Relaxed structures from a DFT study of interstitial Mo at the Lomer edge dislocation in Si (Fd-3m)

They can include metastable forms and reference structures, such as a clean host or a free molecule. Learned potentials proposed many of the starting structures, and made any amorphous part.

The defect in the dipole's cell (MoSi560), relaxed in r2SCAN:
561
Lattice="19.118 -19.3038 -1.9265 19.1181 19.3038 1.9234 0 0 15.3992" pbc="T T T"
Si 19.305 -17.193 -0.002
Si 21.291 -15.827 -0.002
Si 17.543 -15.741 -0.002
Si 15.895 -11.679 -0.002
Si 19.637 -11.724 -0.002
Si 23.473 -11.728 -0.003
Si 12.126 -11.562 -0.001
Si 25.446 -10.371 -0.005
Si 14.048 -10.296 -0.002
Si 17.782 -10.317 -0.002
Si 21.556 -10.336 -0.003
Si 8.271 -6.477 -0.001
Si 12.109 -6.476 -0.002
Si 15.817 -6.313 -0.002
Si 19.513 -6.197 -0.004
Si 23.368 -6.175 -0.008
Si 27.288 -6.091 -0.031
Si 31.245 -6.019 0.003
Si 10.19 -5.241 -0.001
Si 6.489 -5.026 -0.001
Si 13.891 -5.025 -0.002
Si 17.564 -4.815 -0.002
Si 21.372 -4.808 -0.004
Si 25.25 -4.752 -0.009
Si 29.21 -4.646 -0.029
Si 9.009 -1.248 -0.002
Si 11.388 -1.246 -0.001
Si 5.434 -0.764 -0.002
Si 14.971 -0.763 -0.002
Si 1.58 -0.701 -0.003
Si 18.838 -0.707 -0.002
Si 22.707 -0.667 -0.003
Si 26.646 -0.552 -0.002
Si 36.085 -0.585 -0.033
Si 33.281 -4.661 0.051
Si 31.834 -0.77 0.242
Si 18.957 -18.508 1.934
Si 21.424 -14.471 1.931
Si 17.624 -14.439 1.947
Si 19.566 -13.073 1.936
Si 23.416 -13.121 1.926
Si 15.832 -12.992 1.923
Si 10.192 -9.018 1.924
Si 14.045 -9.013 1.924
Si 17.777 -8.984 1.924
Si 21.545 -8.951 1.924
Si 25.433 -8.944 1.923
Si 29.302 -8.924 1.923
Si 8.26 -7.752 1.925
Si 12.121 -7.75 1.924
Si 15.887 -7.624 1.924
Si 19.618 -7.561 1.924
Si 23.458 -7.569 1.923
Si 27.35 -7.5 1.923
Si 10.194 -3.996 1.924
Si 6.591 -3.726 1.924
Si 13.799 -3.725 1.924
Si 17.367 -3.46 1.923
Si 21.168 -3.442 1.923
Si 25.054 -3.365 1.922
Si 28.958 -3.297 1.922
Si 33.158 -3.148 1.922
Si 8.509 -2.478 1.924
Si 11.88 -2.481 1.924
Si 31.008 -2.154 1.922
Si 5.006 -2.093 1.925
Si 15.388 -2.096 1.923
Si 19.169 -2.052 1.923
Si 22.994 -2.027 1.923
Si 26.909 -1.929 1.922
Si 35.905 -1.884 1.922
Mo 33.982 -0.506 1.922
Si 7.963 1.899 1.924
Si 12.453 1.898 1.924
Si 3.984 2.031 1.925
Si 16.45 2.026 1.923
Si 20.308 2.058 1.923
Si 24.109 2.097 1.923
Si 34.719 2.255 1.922
Si 31.037 2.428 1.923
Si 27.651 2.464 1.922
Si 10.206 3.116 1.924
Si 14.346 3.348 1.924
Si 6.075 3.352 1.924
Si 18.291 3.442 1.924
Si 22.121 3.461 1.923
Si 25.721 3.707 1.923
Si 32.948 3.702 1.922
Si 29.358 3.964 1.922
Si 8.259 7.487 1.923
Si 12.13 7.491 1.924
Si 16.032 7.579 1.925
Si 19.874 7.57 1.924
Si 23.613 7.619 1.923
Si 27.385 7.733 1.923
Si 10.191 8.931 1.923
Si 14.053 8.946 1.925
Si 17.949 8.968 1.925
Si 21.723 8.984 1.924
Si 25.461 9.001 1.923
Si 29.311 9.006 1.922
Si 23.678 12.992 1.923
Si 19.973 13.109 1.919
Si 16.056 13.182 1.944
Si 18.095 14.485 1.9
Si 21.927 14.49 1.923
Si 31.836 -0.769 3.602
Si 15.892 -11.681 3.849
Si 12.127 -11.563 3.849
Si 14.047 -10.296 3.849
Si 12.109 -6.476 3.85
Si 15.816 -6.313 3.85
Si 31.245 -6.018 3.842
Si 10.19 -5.241 3.85
Si 6.489 -5.026 3.85
Si 13.89 -5.025 3.849
Si 17.564 -4.815 3.849
Si 21.372 -4.808 3.85
Si 33.281 -4.661 3.794
Si 9.009 -1.247 3.849
Si 11.388 -1.246 3.849
Si 14.971 -0.762 3.849
Si 18.838 -0.706 3.849
Si 22.707 -0.667 3.849
Si 26.647 -0.552 3.847
Si 7.563 0.55 3.85
Si 12.84 0.548 3.849
Si 3.636 0.678 3.85
Si 16.778 0.672 3.849
Si 20.649 0.713 3.849
Si 24.521 0.761 3.849
Si 34.296 0.932 3.841
Si 28.148 1.213 3.836
Si 30.545 1.152 3.822
Si 10.201 4.577 3.849
Si 14.219 4.746 3.849
Si 18.11 4.813 3.848
Si 21.927 4.818 3.848
Si 25.614 5.013 3.845
Si 33.023 5.02 3.838
Si 29.325 5.217 3.843
Si 12.159 6.043 3.849
Si 16.109 6.175 3.849
Si 19.974 6.201 3.848
Si 23.685 6.304 3.847
Si 27.403 6.454 3.846
Si 31.237 6.467 3.846
Si 21.719 10.322 3.848
Si 25.456 10.287 3.848
Si 14.045 10.384 3.849
Si 17.942 10.362 3.849
Si 19.872 11.746 3.848
Si 23.613 11.677 3.848
Si 12.114 11.832 3.849
Si 16.023 11.753 3.849
Si 18.375 15.789 3.849
Si 22.141 15.847 3.849
Si 20.336 17.26 3.848
Si 19.246 -17.208 3.875
Si 17.425 -15.817 3.858
Si 21.251 -15.838 3.858
Si 19.641 -11.72 3.86
Si 23.473 -11.727 3.853
Si 25.447 -10.37 3.852
Si 17.781 -10.318 3.85
Si 21.559 -10.333 3.854
Si 8.271 -6.478 3.85
Si 19.513 -6.196 3.85
Si 23.368 -6.174 3.853
Si 27.288 -6.091 3.875
Si 25.25 -4.752 3.853
Si 29.21 -4.646 3.874
Si 5.435 -0.763 3.851
Si 1.579 -0.701 3.852
Si 36.086 -0.584 3.877
Si 6.185 4.748 3.851
Si 8.241 6.042 3.85
Si 31.548 -1.91 5.693
Si 31.017 2.416 5.745
Si 18.86 -18.585 5.774
Si 17.59 -14.471 5.785
Si 21.411 -14.48 5.783
Si 19.543 -13.096 5.777
Si 23.407 -13.126 5.778
Si 15.822 -12.996 5.772
Si 10.191 -9.02 5.774
Si 14.044 -9.014 5.775
Si 17.774 -8.984 5.776
Si 25.429 -8.95 5.786
Si 21.545 -8.949 5.779
Si 29.303 -8.924 5.775
Si 8.261 -7.753 5.775
Si 12.12 -7.751 5.774
Si 15.885 -7.624 5.775
Si 19.616 -7.562 5.775
Si 23.459 -7.57 5.779
Si 27.344 -7.513 5.792
Si 10.193 -3.995 5.774
Si 6.585 -3.725 5.775
Si 13.802 -3.723 5.774
Si 17.38 -3.458 5.773
Si 21.203 -3.435 5.773
Si 25.146 -3.344 5.772
Si 33.452 -3.331 5.755
Si 29.289 -3.128 5.759
Si 8.506 -2.479 5.774
Si 11.881 -2.479 5.775
Si 4.993 -2.097 5.774
Si 15.395 -2.096 5.773
Si 19.189 -2.051 5.773
Si 23.043 -2.021 5.773
Si 35.567 -1.987 5.755
Si 27.044 -1.903 5.77
Si 7.951 1.899 5.776
Si 12.45 1.898 5.774
Si 3.957 2.029 5.778
Si 16.448 2.025 5.774
Si 20.304 2.057 5.773
Si 24.1 2.096 5.772
Si 34.542 2.143 5.836
Si 27.631 2.453 5.756
Si 10.2 3.117 5.775
Si 6.059 3.349 5.776
Si 14.343 3.348 5.774
Si 18.288 3.442 5.774
Si 22.115 3.462 5.774
Si 25.71 3.708 5.767
Si 32.904 3.72 5.762
Si 29.335 3.952 5.755
Si 8.259 7.487 5.776
Si 12.13 7.491 5.774
Si 16.032 7.579 5.773
Si 19.874 7.569 5.773
Si 23.613 7.618 5.771
Si 27.385 7.732 5.77
Si 10.191 8.932 5.775
Si 14.053 8.946 5.773
Si 17.95 8.967 5.772
Si 21.724 8.984 5.772
Si 25.461 9 5.772
Si 29.312 9.004 5.772
Si 23.679 12.99 5.774
Si 19.973 13.108 5.779
Si 16.056 13.182 5.754
Si 18.095 14.484 5.798
Si 21.928 14.489 5.774
Si 19.207 -17.244 7.698
Si 21.225 -15.862 7.697
Si 17.393 -15.844 7.697
Si 15.887 -11.685 7.699
Si 19.63 -11.73 7.699
Si 23.47 -11.729 7.702
Si 12.122 -11.569 7.698
Si 25.444 -10.375 7.705
Si 14.042 -10.3 7.699
Si 17.776 -10.321 7.699
Si 21.552 -10.341 7.7
Si 8.272 -6.477 7.699
Si 12.111 -6.475 7.699
Si 15.821 -6.31 7.699
Si 19.522 -6.192 7.698
Si 23.39 -6.162 7.698
Si 27.339 -6.04 7.698
Si 31.269 -6.025 7.692
Si 10.191 -5.241 7.699
Si 6.49 -5.026 7.699
Si 13.893 -5.024 7.699
Si 17.571 -4.814 7.698
Si 21.386 -4.805 7.698
Si 25.28 -4.738 7.697
Si 33.336 -4.724 7.688
Si 29.299 -4.574 7.692
Si 9.004 -1.246 7.699
Si 11.385 -1.245 7.699
Si 5.418 -0.764 7.7
Si 14.973 -0.763 7.698
Si 1.549 -0.704 7.7
Si 18.843 -0.707 7.699
Si 22.715 -0.667 7.698
Si 35.911 -0.66 7.695
Si 26.658 -0.552 7.695
Si 31.942 -0.571 7.658
Si 7.552 0.547 7.699
Si 12.84 0.547 7.699
Si 3.613 0.673 7.699
Si 16.78 0.672 7.698
Si 20.652 0.713 7.698
Si 34.084 0.745 7.705
Si 24.525 0.763 7.698
Si 28.121 1.234 7.693
Si 30.504 1.23 7.695
Si 10.198 4.578 7.7
Si 6.178 4.746 7.701
Si 14.218 4.746 7.699
Si 18.109 4.814 7.698
Si 21.925 4.818 7.698
Si 25.611 5.011 7.693
Si 33.014 5.015 7.696
Si 29.321 5.206 7.683
Si 8.237 6.041 7.7
Si 12.158 6.043 7.699
Si 16.108 6.176 7.698
Si 19.973 6.201 7.698
Si 23.684 6.304 7.696
Si 27.402 6.45 7.691
Si 31.229 6.462 7.695
Si 21.723 10.317 7.699
Si 25.459 10.283 7.699
Si 14.046 10.384 7.696
Si 17.938 10.368 7.69
Si 19.878 11.741 7.701
Si 23.615 11.675 7.699
Si 12.116 11.833 7.692
Si 16.016 11.765 7.683
Si 22.122 15.847 7.698
Si 18.287 15.891 7.695
Si 20.316 17.26 7.697
Si 18.86 -18.585 9.622
Si 17.588 -14.472 9.611
Si 21.408 -14.484 9.613
Si 19.541 -13.099 9.618
Si 23.402 -13.133 9.618
Si 15.821 -12.997 9.625
Si 10.192 -9.02 9.623
Si 14.046 -9.013 9.622
Si 17.777 -8.983 9.622
Si 21.551 -8.945 9.619
Si 25.446 -8.932 9.621
Si 29.312 -8.918 9.622
Si 8.261 -7.753 9.624
Si 12.121 -7.751 9.623
Si 15.888 -7.624 9.622
Si 19.621 -7.56 9.622
Si 23.467 -7.563 9.62
Si 27.369 -7.482 9.622
Si 10.193 -3.994 9.624
Si 6.584 -3.724 9.624
Si 13.802 -3.722 9.623
Si 17.383 -3.458 9.623
Si 21.208 -3.435 9.622
Si 25.155 -3.342 9.622
Si 33.459 -3.341 9.622
Si 29.303 -3.118 9.622
Si 8.505 -2.479 9.623
Si 11.881 -2.479 9.624
Si 4.99 -2.098 9.624
Si 15.397 -2.096 9.623
Si 19.192 -2.051 9.623
Si 23.049 -2.02 9.623
Si 35.568 -2.016 9.621
Si 27.052 -1.897 9.622
Si 31.562 -1.9 9.622
Si 7.946 1.897 9.624
Si 12.449 1.898 9.624
Si 3.947 2.026 9.624
Si 16.448 2.025 9.623
Si 20.304 2.057 9.623
Si 24.1 2.096 9.623
Si 34.52 2.096 9.621
Si 27.625 2.466 9.622
Si 31.002 2.459 9.622
Si 10.198 3.115 9.623
Si 6.052 3.346 9.623
Si 14.343 3.348 9.624
Si 18.288 3.442 9.623
Si 22.114 3.463 9.624
Si 25.703 3.713 9.622
Si 32.918 3.714 9.621
Si 29.316 3.978 9.622
Si 8.259 7.487 9.626
Si 12.131 7.491 9.624
Si 16.033 7.581 9.623
Si 19.872 7.573 9.621
Si 23.614 7.616 9.624
Si 27.388 7.722 9.622
Si 10.194 8.932 9.625
Si 14.054 8.948 9.622
Si 17.948 8.973 9.618
Si 21.725 8.983 9.624
Si 25.465 8.994 9.623
Si 29.31 9.002 9.622
Si 23.681 12.99 9.622
Si 16.103 13.149 9.62
Si 19.972 13.118 9.62
Si 18.106 14.51 9.618
Si 21.93 14.488 9.623
Si 19.245 -17.21 11.522
Si 17.425 -15.817 11.538
Si 21.249 -15.84 11.538
Si 15.892 -11.681 11.547
Si 19.64 -11.721 11.534
Si 23.471 -11.731 11.538
Si 12.127 -11.564 11.548
Si 25.444 -10.376 11.537
Si 14.047 -10.296 11.547
Si 17.78 -10.319 11.545
Si 21.558 -10.335 11.539
Si 8.272 -6.477 11.548
Si 12.112 -6.476 11.548
Si 15.821 -6.311 11.547
Si 19.522 -6.194 11.546
Si 23.388 -6.165 11.546
Si 27.338 -6.041 11.546
Si 10.191 -5.241 11.548
Si 6.49 -5.026 11.548
Si 13.893 -5.025 11.547
Si 17.571 -4.815 11.547
Si 21.386 -4.806 11.547
Si 25.279 -4.74 11.547
Si 9.004 -1.246 11.548
Si 11.385 -1.245 11.549
Si 5.418 -0.764 11.549
Si 14.973 -0.763 11.548
Si 1.549 -0.704 11.548
Si 18.843 -0.707 11.548
Si 22.715 -0.667 11.548
Si 35.911 -0.661 11.548
Si 26.658 -0.551 11.549
Si 7.552 0.547 11.548
Si 12.84 0.547 11.548
Si 3.613 0.672 11.549
Si 16.78 0.671 11.548
Si 20.652 0.713 11.548
Si 34.084 0.745 11.537
Si 24.525 0.763 11.548
Si 30.504 1.23 11.55
Si 10.199 4.577 11.548
Si 6.178 4.744 11.547
Si 14.219 4.747 11.548
Si 18.108 4.814 11.548
Si 21.923 4.821 11.548
Si 33.013 5.015 11.547
Si 8.238 6.038 11.547
Si 12.159 6.043 11.548
Si 16.108 6.178 11.548
Si 19.97 6.206 11.548
Si 23.685 6.303 11.549
Si 31.228 6.462 11.549
Si 21.72 10.323 11.547
Si 25.459 10.283 11.546
Si 14.054 10.381 11.548
Si 17.95 10.358 11.549
Si 16.034 11.747 11.549
Si 23.616 11.675 11.547
Si 12.13 11.835 11.548
Si 19.875 11.751 11.548
Si 22.121 15.845 11.548
Si 18.292 15.875 11.548
Si 20.312 17.254 11.548
Si 31.269 -6.025 11.552
Si 33.335 -4.724 11.556
Si 29.299 -4.574 11.552
Si 31.942 -0.571 11.586
Si 28.121 1.235 11.551
Si 25.612 5.01 11.551
Si 29.321 5.206 11.561
Si 27.402 6.45 11.554
Si 17.624 -14.439 13.448
Si 34.542 2.143 13.407
Si 18.956 -18.51 13.463
Si 21.424 -14.472 13.463
Si 19.566 -13.073 13.459
Si 23.416 -13.122 13.467
Si 15.832 -12.992 13.473
Si 10.192 -9.018 13.473
Si 14.045 -9.013 13.472
Si 17.776 -8.984 13.47
Si 21.544 -8.953 13.467
Si 25.428 -8.953 13.459
Si 29.303 -8.925 13.469
Si 8.261 -7.752 13.473
Si 12.121 -7.751 13.473
Si 15.887 -7.624 13.472
Si 19.618 -7.562 13.47
Si 23.457 -7.572 13.466
Si 27.343 -7.515 13.452
Si 10.193 -3.995 13.473
Si 6.585 -3.725 13.473
Si 13.802 -3.724 13.472
Si 17.38 -3.459 13.472
Si 21.203 -3.436 13.472
Si 25.145 -3.345 13.472
Si 33.451 -3.331 13.489
Si 29.289 -3.129 13.484
Si 8.506 -2.479 13.473
Si 11.881 -2.48 13.473
Si 4.993 -2.097 13.474
Si 15.396 -2.097 13.472
Si 19.188 -2.051 13.472
Si 23.043 -2.021 13.472
Si 35.566 -1.987 13.488
Si 27.044 -1.904 13.474
Si 7.952 1.898 13.472
Si 12.45 1.898 13.473
Si 3.957 2.029 13.471
Si 16.448 2.026 13.472
Si 20.303 2.058 13.472
Si 24.1 2.097 13.473
Si 31.016 2.416 13.5
Si 27.63 2.453 13.488
Si 10.201 3.116 13.472
Si 6.059 3.348 13.472
Si 14.344 3.348 13.473
Si 18.288 3.443 13.473
Si 22.114 3.463 13.472
Si 25.71 3.708 13.478
Si 32.903 3.72 13.481
Si 29.335 3.951 13.489
Si 8.261 7.487 13.47
Si 12.132 7.491 13.473
Si 16.034 7.581 13.475
Si 19.872 7.572 13.476
Si 23.613 7.618 13.472
Si 27.384 7.732 13.474
Si 10.195 8.932 13.471
Si 14.055 8.948 13.475
Si 17.948 8.973 13.479
Si 21.724 8.984 13.471
Si 25.461 9 13.473
Si 29.311 9.004 13.472
Si 23.681 12.99 13.472
Si 16.103 13.149 13.477
Si 19.972 13.118 13.476
Si 18.106 14.51 13.478
Si 21.93 14.488 13.473
Si 31.548 -1.91 13.55
Si 7.563 0.549 15.398
Si 12.84 0.547 15.398
Si 3.637 0.678 15.399
Si 16.778 0.672 15.397
Si 20.648 0.713 15.397
Si 24.521 0.762 15.396
Si 34.296 0.932 15.402
Si 28.147 1.212 15.408
Si 30.544 1.152 15.423
Si 10.202 4.577 15.397
Si 6.185 4.747 15.396
Si 14.22 4.746 15.398
Si 18.11 4.813 15.398
Si 21.927 4.818 15.398
Si 25.613 5.013 15.4
Si 33.023 5.02 15.405
Si 29.325 5.217 15.401
Si 8.242 6.042 15.396
Si 12.16 6.043 15.398
Si 16.109 6.176 15.399
Si 19.974 6.201 15.399
Si 23.685 6.305 15.398
Si 27.402 6.455 15.399
Si 31.237 6.467 15.397
Si 21.722 10.318 15.396
Si 25.457 10.287 15.398
Si 14.045 10.384 15.401
Si 17.938 10.368 15.407
Si 19.877 11.742 15.395
Si 23.613 11.677 15.397
Si 12.116 11.833 15.405
Si 16.016 11.765 15.414
Si 22.122 15.846 15.397
Si 18.287 15.891 15.402
Si 20.316 17.259 15.398
